Relaxed structures from a DFT study of S on Se's site in free-standing monolayer 2H-MoSe2

They can include metastable forms and reference structures, such as a clean host or a free molecule. Learned potentials proposed many of the starting structures, and made any amorphous part.

A slab (Mo36SSe71, charge +2), relaxed in r2SCAN+rVV10:
108
Lattice="19.822 0 0 -9.911 17.1663 0 0 0 19" pbc="T T F"
Se 0.003 1.911 7.804
Se 3.308 1.903 7.86
Se 6.6 1.907 7.875
Se 9.912 1.911 7.875
Se 13.219 1.903 7.87
Se 16.514 1.906 7.857
Se -1.65 4.766 7.858
Se 1.647 4.769 7.86
Se 4.957 4.771 7.87
Se 8.261 4.764 7.875
Se 11.559 4.768 7.874
Se 14.869 4.771 7.868
Se -3.307 7.629 7.87
Se 0.002 7.635 7.868
Se 3.306 7.622 7.873
Se 6.604 7.628 7.875
Se 9.914 7.633 7.875
Se 13.218 7.626 7.873
Se -4.953 10.495 7.875
Se -1.649 10.488 7.872
Se 1.649 10.49 7.872
Se 4.959 10.493 7.874
Se 8.262 10.488 7.875
Se 11.559 10.492 7.875
Se -6.605 13.35 7.875
Se 3.308 13.348 7.871
Se -3.308 13.351 7.874
Se 0.002 13.356 7.872
Se 6.606 13.352 7.871
Se 9.914 13.357 7.872
Se -8.261 16.212 7.864
Se -4.952 16.215 7.871
Se -1.65 16.21 7.874
Se 1.648 16.213 7.871
Se 4.956 16.214 7.865
Se 8.263 16.21 7.859
Mo -0.001 0.036 9.506
Mo 3.296 -0.001 9.525
Mo 6.611 -0.001 9.534
Mo 9.909 0.005 9.534
Mo 16.528 0 9.518
Mo -1.631 2.843 9.503
Mo 1.633 2.846 9.504
Mo 4.945 2.867 9.531
Mo 8.253 2.856 9.535
Mo 11.572 2.859 9.533
Mo 14.872 2.865 9.526
Mo -3.295 5.717 9.527
Mo -0.004 5.722 9.521
Mo 3.296 5.709 9.53
Mo 6.611 5.72 9.534
Mo 9.91 5.727 9.535
Mo 13.214 5.716 9.532
Mo -4.956 8.586 9.533
Mo -1.655 8.577 9.531
Mo 1.657 8.581 9.531
Mo 4.952 8.586 9.534
Mo 8.256 8.579 9.535
Mo 11.57 8.583 9.535
Mo -3.296 11.443 9.534
Mo -0.001 11.449 9.533
Mo 3.301 11.44 9.533
Mo 6.614 11.446 9.534
Mo 13.211 11.441 9.536
Mo 9.909 11.453 9.535
Mo -8.256 14.311 9.531
Mo -4.958 14.312 9.535
Mo -1.655 14.301 9.534
Mo 1.66 14.305 9.532
Mo 4.956 14.313 9.53
Mo 8.259 14.308 9.529
Mo 3.304 17.161 9.53
S 0 1.914 11.004
Se 3.28 1.908 11.182
Se 6.595 1.908 11.193
Se 9.914 1.911 11.194
Se 13.226 1.903 11.19
Se 16.539 1.908 11.176
Se -1.64 4.743 11.178
Se 1.635 4.746 11.179
Se 4.952 4.769 11.195
Se 8.261 4.764 11.195
Se 11.562 4.767 11.193
Se 14.875 4.768 11.19
Se -3.304 7.622 11.192
Se 0.002 7.624 11.188
Se 3.302 7.618 11.191
Se 6.602 7.628 11.195
Se 9.914 7.633 11.195
Se 13.219 7.624 11.194
Se -4.952 10.493 11.195
Se -1.647 10.484 11.194
Se 1.649 10.488 11.193
Se 4.957 10.494 11.193
Se 8.261 10.489 11.195
Se 11.559 10.492 11.196
Se 3.31 13.35 11.192
Se -6.609 13.354 11.194
Se -3.308 13.352 11.195
Se 0.004 13.355 11.194
Se 6.607 13.358 11.191
Se 9.912 13.363 11.193
Se -8.278 16.234 11.18
Se -4.962 16.221 11.192
Se -1.65 16.21 11.195
Se 1.651 16.213 11.192
Se 4.966 16.221 11.187
Se 8.276 16.232 11.179

A slab (Mo36SSe71, charge +1, net moment 1 μB), relaxed in r2SCAN+rVV10:
108
Lattice="19.822 0 0 -9.911 17.1663 0 0 0 19" pbc="T T F"
Se 0.002 1.91 7.808
Se 3.306 1.905 7.863
Se 6.603 1.906 7.876
Se 9.911 1.909 7.874
Se 13.218 1.905 7.87
Se 16.517 1.906 7.859
Se -1.65 4.768 7.86
Se 1.65 4.768 7.863
Se 4.956 4.769 7.872
Se 8.26 4.766 7.875
Se 11.561 4.767 7.873
Se 14.868 4.77 7.869
Se -3.305 7.628 7.871
Se 0.001 7.633 7.868
Se 3.305 7.625 7.873
Se 6.606 7.627 7.874
Se 9.912 7.631 7.874
Se 13.217 7.628 7.873
Se -4.955 10.493 7.874
Se -1.65 10.489 7.872
Se 1.651 10.489 7.871
Se 4.958 10.491 7.873
Se 8.262 10.489 7.874
Se 11.562 10.491 7.874
Se 3.307 13.349 7.87
Se -6.606 13.351 7.875
Se -3.306 13.351 7.874
Se 0.001 13.354 7.872
Se 6.608 13.351 7.871
Se 9.913 13.355 7.872
Se -8.259 16.212 7.865
Se -4.953 16.213 7.872
Se -1.651 16.211 7.874
Se 1.65 16.212 7.871
Se 4.955 16.213 7.865
Se 8.262 16.211 7.861
Mo 0 0.032 9.506
Mo 3.299 0 9.525
Mo 6.608 -0.001 9.533
Mo 9.911 0.002 9.532
Mo 16.525 0 9.518
Mo -1.63 2.846 9.503
Mo 1.63 2.846 9.506
Mo 4.948 2.864 9.531
Mo 8.255 2.858 9.534
Mo 11.568 2.859 9.531
Mo 14.873 2.862 9.525
Mo -3.297 5.716 9.526
Mo -0.001 5.72 9.521
Mo 3.298 5.713 9.53
Mo 6.608 5.72 9.533
Mo 9.911 5.724 9.532
Mo 13.215 5.719 9.53
Mo -4.954 8.584 9.531
Mo -1.653 8.58 9.53
Mo 1.654 8.581 9.53
Mo 4.954 8.584 9.532
Mo 8.258 8.581 9.532
Mo 11.567 8.583 9.532
Mo -3.3 11.443 9.532
Mo 0 11.447 9.53
Mo 3.303 11.442 9.53
Mo 6.612 11.445 9.531
Mo 9.911 11.449 9.532
Mo 13.213 11.444 9.534
Mo -8.259 14.31 9.53
Mo -4.957 14.309 9.533
Mo -1.654 14.303 9.532
Mo 1.657 14.304 9.529
Mo 4.957 14.309 9.528
Mo 8.261 14.309 9.528
Mo 3.305 17.163 9.528
S -0.002 1.911 11.003
Se 3.28 1.908 11.181
Se 6.599 1.907 11.191
Se 9.913 1.909 11.19
Se 13.225 1.904 11.186
Se 16.541 1.908 11.175
Se -1.641 4.746 11.176
Se 1.638 4.746 11.178
Se 4.951 4.768 11.192
Se 8.26 4.766 11.191
Se 11.564 4.766 11.189
Se 14.873 4.766 11.186
Se -3.302 7.623 11.188
Se 0.001 7.624 11.185
Se 3.302 7.622 11.188
Se 6.605 7.628 11.191
Se 9.913 7.631 11.191
Se 13.218 7.626 11.19
Se -4.954 10.492 11.191
Se -1.648 10.487 11.19
Se 1.651 10.489 11.189
Se 4.957 10.493 11.189
Se 8.261 10.49 11.191
Se 11.561 10.491 11.192
Se -6.609 13.355 11.191
Se -3.306 13.351 11.192
Se 0.003 13.353 11.189
Se 3.308 13.351 11.188
Se 6.609 13.357 11.187
Se 9.911 13.36 11.19
Se -8.275 16.233 11.178
Se -4.961 16.218 11.19
Se -1.65 16.211 11.191
Se 1.653 16.212 11.188
Se 4.964 16.218 11.184
Se 8.274 16.232 11.176

A slab (Mo36SSe71), relaxed in r2SCAN+rVV10:
108
Lattice="19.822 0 0 -9.911 17.1663 0 0 0 19" pbc="T T F"
Se 0 1.907 7.801
Se 3.307 1.907 7.858
Se 6.609 1.907 7.877
Se 9.911 1.908 7.882
Se 13.214 1.907 7.877
Se 16.516 1.906 7.858
Se -1.652 4.772 7.858
Se 1.653 4.772 7.859
Se 4.957 4.769 7.873
Se 8.26 4.768 7.882
Se 11.563 4.768 7.882
Se 14.865 4.769 7.874
Se -3.304 7.63 7.877
Se 0.001 7.635 7.871
Se 3.305 7.63 7.877
Se 6.608 7.63 7.883
Se 9.911 7.629 7.884
Se 13.214 7.63 7.882
Se -4.955 10.49 7.882
Se -1.652 10.492 7.88
Se 1.653 10.492 7.88
Se 4.956 10.49 7.882
Se 8.259 10.489 7.882
Se 11.563 10.489 7.882
Se -6.607 13.35 7.877
Se 6.608 13.35 7.877
Se 9.912 13.349 7.874
Se -3.302 13.35 7.88
Se 0.001 13.351 7.882
Se 3.303 13.35 7.88
Se -8.257 16.21 7.858
Se -4.951 16.21 7.87
Se -1.65 16.212 7.88
Se 1.651 16.212 7.88
Se 4.951 16.209 7.871
Se 8.257 16.209 7.859
Mo 0 0.027 9.497
Mo 3.301 0.002 9.517
Mo 6.605 0 9.533
Mo 9.911 0 9.538
Mo 13.218 0 9.534
Mo 16.522 0.001 9.517
Mo -1.628 2.847 9.497
Mo 1.628 2.847 9.498
Mo 4.949 2.861 9.527
Mo 8.258 2.86 9.538
Mo 11.565 2.86 9.538
Mo 14.874 2.86 9.527
Mo -3.3 5.716 9.527
Mo 0 5.719 9.517
Mo 3.3 5.715 9.528
Mo 6.605 5.72 9.537
Mo 9.911 5.721 9.541
Mo 13.217 5.721 9.537
Mo -4.954 8.581 9.538
Mo -1.65 8.581 9.534
Mo 1.651 8.581 9.534
Mo 4.955 8.581 9.538
Mo 8.26 8.583 9.541
Mo 11.563 8.583 9.541
Mo -6.608 11.445 9.538
Mo -3.303 11.444 9.538
Mo 0.001 11.443 9.538
Mo 3.305 11.444 9.539
Mo 6.609 11.445 9.538
Mo 9.911 11.446 9.537
Mo -8.262 14.311 9.527
Mo -4.956 14.307 9.533
Mo -1.652 14.305 9.538
Mo 1.653 14.305 9.538
Mo 4.958 14.306 9.534
Mo 8.263 14.311 9.528
S 0 1.907 10.992
Se 3.277 1.909 11.171
Se 6.597 1.907 11.19
Se 9.911 1.908 11.195
Se 13.225 1.907 11.19
Se 16.546 1.909 11.171
Se -1.64 4.745 11.171
Se 1.64 4.744 11.171
Se 4.948 4.763 11.188
Se 8.257 4.767 11.196
Se 11.566 4.767 11.196
Se 14.875 4.764 11.188
Se -3.299 7.62 11.19
Se 0 7.618 11.186
Se 3.3 7.62 11.19
Se 6.605 7.627 11.196
Se 9.912 7.629 11.199
Se 13.218 7.627 11.196
Se -4.955 10.49 11.195
Se -1.651 10.487 11.194
Se 1.652 10.487 11.194
Se 4.956 10.49 11.196
Se 8.26 10.493 11.197
Se 11.563 10.493 11.196
Se -6.612 13.359 11.19
Se -3.306 13.353 11.194
Se 0 13.351 11.195
Se 3.307 13.353 11.194
Se 6.613 13.359 11.19
Se 9.912 13.361 11.189
Se -8.273 16.235 11.17
Se -4.965 16.218 11.185
Se -1.655 16.214 11.194
Se 1.655 16.214 11.194
Se 4.966 16.218 11.186
Se 8.275 16.235 11.171

A slab (Mo36SSe71), relaxed in HSE06:
108
Lattice="19.6876 0 0 -9.8438 17.05 0 0 0 19" pbc="T T F"
Se 0 1.894 7.813
Se 3.283 1.894 7.866
Se 6.563 1.895 7.882
Se 9.844 1.895 7.886
Se 13.125 1.895 7.882
Se 16.404 1.893 7.866
Se -1.641 4.739 7.865
Se 1.641 4.739 7.866
Se 4.923 4.737 7.879
Se 8.204 4.736 7.886
Se 11.484 4.736 7.886
Se 14.765 4.737 7.879
Se -3.281 7.578 7.882
Se 0 7.583 7.876
Se 3.282 7.578 7.882
Se 6.563 7.578 7.886
Se 9.844 7.578 7.887
Se 13.125 7.578 7.886
Se -4.922 10.419 7.886
Se -1.641 10.42 7.884
Se 1.642 10.421 7.884
Se 4.923 10.419 7.886
Se 8.203 10.419 7.886
Se 11.485 10.419 7.886
Se -6.563 13.26 7.882
Se -3.281 13.26 7.884
Se 0 13.261 7.885
Se 3.281 13.26 7.884
Se 6.563 13.261 7.882
Se 9.844 13.26 7.879
Se -8.201 16.101 7.866
Se -4.918 16.101 7.876
Se -1.64 16.103 7.884
Se 1.64 16.103 7.884
Se 4.918 16.1 7.876
Se 8.202 16.101 7.866
Mo 0 0.027 9.499
Mo 3.278 0.002 9.518
Mo 6.56 0 9.531
Mo 9.844 0 9.535
Mo 13.128 0 9.531
Mo 16.41 0.001 9.517
Mo -1.617 2.828 9.499
Mo 1.617 2.828 9.499
Mo 4.914 2.842 9.527
Mo 8.201 2.841 9.535
Mo 11.487 2.841 9.535
Mo 14.773 2.841 9.526
Mo -3.277 5.677 9.526
Mo 0 5.68 9.517
Mo 3.278 5.677 9.527
Mo 6.56 5.682 9.534
Mo 9.844 5.683 9.537
Mo 13.128 5.682 9.534
Mo -4.92 8.523 9.535
Mo -1.639 8.523 9.531
Mo 1.64 8.523 9.531
Mo 4.921 8.523 9.535
Mo 8.203 8.525 9.537
Mo 11.485 8.525 9.537
Mo -6.563 11.368 9.535
Mo -3.281 11.366 9.535
Mo 0 11.366 9.535
Mo 3.282 11.366 9.535
Mo 6.564 11.368 9.535
Mo 9.844 11.369 9.534
Mo -8.207 14.215 9.526
Mo -4.923 14.21 9.531
Mo -1.641 14.209 9.535
Mo 1.641 14.208 9.535
Mo 4.924 14.21 9.531
Mo 8.207 14.214 9.527
S 0 1.894 10.988
Se 3.255 1.896 11.165
Se 6.553 1.895 11.181
Se 9.844 1.895 11.185
Se 13.134 1.895 11.18
Se 16.433 1.896 11.165
Se -1.629 4.713 11.165
Se 1.629 4.713 11.165
Se 4.915 4.732 11.18
Se 8.201 4.735 11.185
Se 11.487 4.735 11.185
Se 14.774 4.732 11.18
Se -3.277 7.57 11.181
Se 0 7.568 11.177
Se 3.277 7.57 11.18
Se 6.561 7.576 11.185
Se 9.844 7.578 11.187
Se 13.127 7.576 11.185
Se -4.922 10.419 11.185
Se -1.64 10.416 11.184
Se 1.641 10.416 11.184
Se 4.923 10.419 11.185
Se 8.204 10.422 11.186
Se 11.484 10.422 11.185
Se -6.567 13.268 11.181
Se -3.284 13.263 11.184
Se 0 13.261 11.185
Se 3.284 13.263 11.184
Se 6.568 13.268 11.181
Se 9.844 13.269 11.18
Se -8.217 16.124 11.164
Se -4.931 16.108 11.177
Se -1.644 16.104 11.184
Se 1.643 16.104 11.183
Se 4.931 16.107 11.177
Se 8.218 16.124 11.165

A slab (Mo36SSe71, charge -1, net moment 1 μB), relaxed in r2SCAN+rVV10:
108
Lattice="19.822 0 0 -9.911 17.1663 0 0 0 19" pbc="T T F"
Se 0.001 1.908 7.805
Se 3.306 1.907 7.861
Se 6.609 1.907 7.879
Se 9.912 1.908 7.884
Se 13.214 1.907 7.88
Se 16.516 1.906 7.862
Se -1.653 4.772 7.862
Se 1.653 4.771 7.862
Se 4.958 4.77 7.876
Se 8.26 4.768 7.884
Se 11.563 4.767 7.885
Se 14.866 4.769 7.878
Se -3.303 7.629 7.879
Se 0.001 7.635 7.874
Se 3.304 7.63 7.88
Se 6.609 7.629 7.884
Se 9.912 7.629 7.886
Se 13.214 7.63 7.884
Se -4.955 10.49 7.884
Se -1.652 10.492 7.882
Se 1.653 10.491 7.882
Se 4.957 10.491 7.884
Se 8.259 10.489 7.884
Se 11.564 10.489 7.884
Se -6.607 13.35 7.879
Se -3.301 13.349 7.882
Se 6.608 13.35 7.879
Se 9.912 13.35 7.876
Se 0.001 13.352 7.883
Se 3.303 13.35 7.883
Se -8.256 16.209 7.862
Se -4.95 16.21 7.872
Se -1.65 16.212 7.882
Se 1.652 16.212 7.883
Se 4.952 16.21 7.874
Se 8.257 16.21 7.863
Mo 0.001 0.028 9.499
Mo 3.301 0.002 9.517
Mo 6.606 0 9.533
Mo 9.911 0 9.538
Mo 13.217 0 9.534
Mo 16.522 0.002 9.518
Mo -1.626 2.846 9.499
Mo 1.628 2.847 9.499
Mo 4.949 2.86 9.527
Mo 8.258 2.86 9.538
Mo 11.565 2.86 9.538
Mo 14.874 2.859 9.529
Mo -3.299 5.717 9.528
Mo 0 5.719 9.518
Mo 3.3 5.716 9.528
Mo 6.606 5.721 9.537
Mo 9.912 5.722 9.54
Mo 13.217 5.721 9.537
Mo -4.953 8.581 9.538
Mo -1.651 8.581 9.534
Mo 1.652 8.581 9.534
Mo 4.955 8.581 9.538
Mo 8.26 8.582 9.54
Mo 11.563 8.583 9.54
Mo -6.608 11.446 9.538
Mo -3.303 11.444 9.538
Mo 0.001 11.444 9.538
Mo 3.305 11.444 9.538
Mo 6.609 11.446 9.538
Mo 9.911 11.446 9.537
Mo -8.261 14.311 9.527
Mo -4.956 14.306 9.533
Mo -1.651 14.305 9.538
Mo 1.653 14.305 9.538
Mo 4.958 14.306 9.534
Mo 8.263 14.31 9.528
S 0.001 1.907 10.993
Se 3.278 1.908 11.169
Se 6.598 1.907 11.187
Se 9.912 1.908 11.193
Se 13.224 1.907 11.188
Se 16.546 1.908 11.17
Se -1.64 4.745 11.17
Se 1.641 4.744 11.17
Se 4.948 4.764 11.185
Se 8.256 4.767 11.193
Se 11.566 4.766 11.193
Se 14.875 4.764 11.186
Se -3.299 7.621 11.188
Se 0.001 7.62 11.184
Se 3.299 7.621 11.188
Se 6.606 7.627 11.193
Se 9.912 7.629 11.195
Se 13.217 7.628 11.193
Se -4.955 10.491 11.192
Se -1.652 10.488 11.191
Se 1.653 10.487 11.192
Se 4.957 10.491 11.193
Se 8.26 10.493 11.193
Se 11.563 10.492 11.193
Se -6.612 13.359 11.187
Se -3.305 13.353 11.191
Se 0.001 13.352 11.193
Se 3.307 13.353 11.192
Se 6.613 13.358 11.188
Se 9.913 13.361 11.186
Se -8.272 16.234 11.168
Se -4.964 16.218 11.183
Se -1.655 16.214 11.191
Se 1.655 16.213 11.191
Se 4.966 16.218 11.184
Se 8.275 16.234 11.169

A slab (Mo36SSe71, charge -1, net moment 1 μB), relaxed in r2SCAN+rVV10:
108
Lattice="19.822 0 0 -9.911 17.1663 0 0 0 19" pbc="T T F"
Se -0.001 1.907 7.805
Se 3.306 1.906 7.862
Se 6.608 1.907 7.879
Se 9.91 1.907 7.883
Se 13.214 1.906 7.88
Se 16.516 1.906 7.863
Se -1.653 4.77 7.863
Se 1.653 4.771 7.863
Se 4.956 4.769 7.877
Se 8.26 4.767 7.884
Se 11.563 4.768 7.884
Se 14.865 4.768 7.877
Se -3.303 7.63 7.879
Se 0 7.635 7.874
Se 3.305 7.629 7.88
Se 6.608 7.63 7.884
Se 9.911 7.629 7.885
Se 13.215 7.628 7.884
Se -4.956 10.49 7.884
Se -1.652 10.491 7.882
Se 1.653 10.492 7.882
Se 4.956 10.49 7.884
Se 8.259 10.488 7.884
Se 11.564 10.49 7.884
Se -6.607 13.349 7.879
Se 3.303 13.35 7.882
Se 9.911 13.35 7.876
Se -3.302 13.35 7.882
Se -0.001 13.352 7.883
Se 6.608 13.35 7.879
Se -8.257 16.21 7.862
Se -4.952 16.21 7.873
Se -1.651 16.211 7.882
Se 1.651 16.212 7.882
Se 4.951 16.209 7.875
Se 8.257 16.209 7.863
Mo 0 0.028 9.5
Mo 3.3 0.002 9.518
Mo 6.605 0 9.533
Mo 9.91 0 9.538
Mo 13.217 0 9.534
Mo 16.521 0.001 9.519
Mo -1.628 2.846 9.5
Mo 1.626 2.846 9.5
Mo 4.949 2.86 9.528
Mo 8.257 2.86 9.537
Mo 11.565 2.86 9.537
Mo 14.873 2.859 9.529
Mo -3.3 5.717 9.529
Mo 0 5.718 9.519
Mo 3.3 5.716 9.528
Mo 6.605 5.72 9.536
Mo 9.911 5.721 9.54
Mo 13.216 5.72 9.537
Mo -4.954 8.581 9.537
Mo -1.651 8.581 9.534
Mo 1.652 8.581 9.534
Mo 4.954 8.581 9.538
Mo 8.26 8.582 9.539
Mo 11.563 8.582 9.54
Mo -6.607 11.445 9.537
Mo -3.304 11.444 9.538
Mo 0 11.444 9.537
Mo 3.304 11.444 9.538
Mo 6.609 11.446 9.537
Mo 9.911 11.446 9.536
Mo -8.261 14.31 9.528
Mo -4.957 14.306 9.533
Mo -1.652 14.305 9.537
Mo 1.652 14.305 9.537
Mo 4.958 14.305 9.534
Mo 8.263 14.31 9.528
S -0.002 1.907 10.993
Se 3.277 1.908 11.17
Se 6.598 1.907 11.188
Se 9.91 1.907 11.192
Se 13.223 1.906 11.188
Se 16.545 1.909 11.171
Se -1.64 4.744 11.171
Se 1.641 4.745 11.17
Se 4.948 4.764 11.186
Se 8.257 4.766 11.193
Se 11.566 4.767 11.193
Se 14.874 4.764 11.186
Se -3.299 7.621 11.188
Se 0 7.619 11.184
Se 3.3 7.62 11.188
Se 6.606 7.627 11.193
Se 9.911 7.629 11.195
Se 13.217 7.627 11.193
Se -4.956 10.49 11.192
Se -1.651 10.487 11.191
Se 1.653 10.488 11.191
Se 4.956 10.49 11.192
Se 8.26 10.492 11.193
Se 11.563 10.493 11.192
Se -6.612 13.358 11.188
Se -3.306 13.353 11.191
Se -0.001 13.352 11.192
Se 3.306 13.352 11.191
Se 6.613 13.359 11.188
Se 9.911 13.36 11.186
Se -8.273 16.234 11.169
Se -4.966 16.218 11.183
Se -1.655 16.213 11.191
Se 1.655 16.214 11.191
Se 4.964 16.217 11.183
Se 8.274 16.233 11.17

A slab (Mo36SSe71, charge -2), relaxed in r2SCAN+rVV10:
108
Lattice="19.822 0 0 -9.911 17.1663 0 0 0 19" pbc="T T F"
Se 0 1.906 7.806
Se 3.306 1.906 7.865
Se 6.608 1.906 7.881
Se 9.911 1.907 7.887
Se 13.214 1.907 7.881
Se 16.515 1.906 7.865
Se -1.653 4.769 7.865
Se 1.653 4.77 7.865
Se 4.956 4.768 7.88
Se 8.259 4.767 7.887
Se 11.562 4.767 7.887
Se 14.865 4.768 7.88
Se -3.304 7.629 7.881
Se 0 7.633 7.877
Se 3.304 7.629 7.881
Se 6.607 7.629 7.887
Se 9.911 7.628 7.887
Se 13.214 7.629 7.887
Se -4.956 10.489 7.887
Se -1.652 10.49 7.885
Se 1.652 10.49 7.885
Se 4.956 10.489 7.887
Se 8.258 10.489 7.887
Se 11.563 10.489 7.887
Se -6.607 13.35 7.881
Se -3.303 13.35 7.885
Se 3.303 13.35 7.885
Se 6.607 13.35 7.881
Se 9.911 13.35 7.88
Se 0 13.35 7.884
Se -8.258 16.209 7.865
Se -4.952 16.209 7.877
Se -1.651 16.211 7.885
Se 1.651 16.211 7.885
Se 4.951 16.209 7.877
Se 8.257 16.209 7.865
Mo -0.001 0.03 9.5
Mo 3.3 0.001 9.519
Mo 6.605 0.002 9.534
Mo 9.911 -0.001 9.538
Mo 13.216 0.002 9.534
Mo 16.521 0.001 9.519
Mo -1.625 2.844 9.501
Mo 1.624 2.844 9.5
Mo 4.95 2.858 9.529
Mo 8.255 2.858 9.538
Mo 11.566 2.858 9.538
Mo 14.871 2.858 9.529
Mo -3.3 5.718 9.529
Mo 0 5.717 9.519
Mo 3.299 5.718 9.529
Mo 6.605 5.72 9.537
Mo 9.911 5.723 9.54
Mo 13.216 5.72 9.537
Mo -4.952 8.579 9.538
Mo -1.653 8.579 9.534
Mo 1.653 8.579 9.534
Mo 4.952 8.58 9.538
Mo 8.26 8.581 9.54
Mo 11.561 8.581 9.54
Mo -6.608 11.447 9.538
Mo -3.304 11.443 9.538
Mo 0 11.445 9.538
Mo 3.304 11.443 9.538
Mo 6.607 11.447 9.538
Mo 9.91 11.445 9.537
Mo -8.26 14.309 9.529
Mo -4.959 14.305 9.534
Mo -1.651 14.303 9.538
Mo 1.65 14.303 9.538
Mo 4.959 14.304 9.534
Mo 8.259 14.309 9.529
S 0 1.906 10.993
Se 3.277 1.908 11.168
Se 6.598 1.906 11.187
Se 9.911 1.907 11.19
Se 13.223 1.907 11.187
Se 16.544 1.908 11.169
Se -1.641 4.743 11.169
Se 1.64 4.743 11.168
Se 4.947 4.762 11.184
Se 8.256 4.766 11.19
Se 11.565 4.766 11.19
Se 14.874 4.763 11.184
Se -3.3 7.62 11.187
Se 0 7.618 11.181
Se 3.299 7.621 11.187
Se 6.605 7.627 11.191
Se 9.911 7.628 11.194
Se 13.216 7.627 11.19
Se -4.956 10.489 11.19
Se -1.652 10.486 11.189
Se 1.651 10.486 11.189
Se 4.956 10.489 11.19
Se 8.259 10.492 11.19
Se 11.562 10.492 11.19
Se -6.612 13.358 11.187
Se -3.307 13.352 11.189
Se 0 13.35 11.191
Se 3.306 13.352 11.189
Se 6.612 13.358 11.187
Se 9.911 13.36 11.184
Se -8.275 16.233 11.168
Se -4.965 16.217 11.181
Se -1.655 16.213 11.189
Se 1.655 16.213 11.189
Se 4.964 16.217 11.181
Se 8.274 16.233 11.169

A slab (Mo36SSe71), relaxed in rev-vdW-DF2:
108
Lattice="19.8217 0 0 -9.9108 17.1661 0 0 0 19" pbc="T T F"
Se 0 1.907 7.789
Se 3.306 1.908 7.843
Se 16.515 1.907 7.843
Se -1.653 4.771 7.843
Se 1.652 4.771 7.843
Se -8.257 16.21 7.843
Se 8.257 16.21 7.844
Se 6.608 1.908 7.861
Se 9.911 1.908 7.865
Se 13.214 1.908 7.861
Se 4.956 4.769 7.858
Se 8.259 4.769 7.865
Se 11.562 4.769 7.865
Se 14.865 4.769 7.858
Se -3.304 7.63 7.861
Se 0 7.634 7.855
Se 3.304 7.63 7.861
Se 6.608 7.63 7.865
Se 9.911 7.629 7.867
Se 13.214 7.63 7.865
Se -4.956 10.49 7.865
Se -1.652 10.491 7.863
Se 1.653 10.492 7.863
Se 4.956 10.49 7.865
Se 8.259 10.49 7.865
Se 11.562 10.49 7.865
Se 9.911 13.35 7.858
Se -6.607 13.35 7.861
Se -3.303 13.351 7.863
Se 0 13.352 7.864
Se 3.303 13.351 7.864
Se 6.608 13.351 7.861
Se -4.952 16.21 7.854
Se -1.651 16.212 7.863
Se 1.651 16.213 7.863
Se 4.952 16.21 7.855
Mo 0 0.027 9.499
Mo 3.3 0.003 9.517
Mo 6.604 0.001 9.532
Mo 9.911 0 9.536
Mo 13.217 0 9.533
Mo 16.522 0.002 9.517
Mo -1.629 2.848 9.499
Mo 1.628 2.848 9.499
Mo 4.948 2.861 9.527
Mo 8.257 2.861 9.536
Mo 11.565 2.861 9.536
Mo 14.874 2.861 9.528
Mo -3.3 5.716 9.527
Mo 0 5.718 9.517
Mo 3.3 5.716 9.528
Mo 6.605 5.721 9.535
Mo 9.911 5.721 9.538
Mo 13.216 5.721 9.536
Mo -4.954 8.581 9.536
Mo -1.651 8.581 9.532
Mo 1.651 8.581 9.533
Mo 4.955 8.582 9.537
Mo 8.259 8.583 9.539
Mo 11.563 8.583 9.538
Mo -6.608 11.446 9.536
Mo -3.304 11.444 9.536
Mo 0 11.444 9.536
Mo 3.304 11.444 9.537
Mo 6.608 11.446 9.537
Mo 9.91 11.446 9.536
Mo -8.262 14.312 9.527
Mo -4.957 14.307 9.532
Mo -1.652 14.305 9.536
Mo 1.653 14.305 9.536
Mo 4.958 14.307 9.533
Mo 8.263 14.311 9.528
S -0.001 1.907 11.005
Se 3.277 1.91 11.187
Se 6.597 1.908 11.204
Se 9.911 1.908 11.209
Se 13.224 1.908 11.204
Se 16.545 1.909 11.188
Se -1.64 4.745 11.188
Se 1.639 4.745 11.188
Se 4.948 4.764 11.203
Se 8.256 4.767 11.209
Se 11.565 4.767 11.209
Se 14.874 4.764 11.203
Se -3.299 7.621 11.204
Se 0 7.619 11.2
Se 3.3 7.621 11.204
Se 6.605 7.627 11.21
Se 9.911 7.629 11.211
Se 13.217 7.628 11.209
Se -4.956 10.49 11.209
Se -1.652 10.487 11.207
Se 1.652 10.487 11.208
Se 4.956 10.49 11.209
Se 8.26 10.493 11.21
Se 11.562 10.493 11.209
Se -6.612 13.359 11.204
Se -3.307 13.353 11.207
Se 0 13.352 11.209
Se 3.307 13.354 11.208
Se 6.613 13.359 11.205
Se 9.911 13.36 11.204
Se -8.274 16.235 11.187
Se -4.966 16.218 11.2
Se -1.655 16.214 11.207
Se 1.654 16.214 11.207
Se 4.965 16.218 11.2
Se 8.274 16.235 11.188
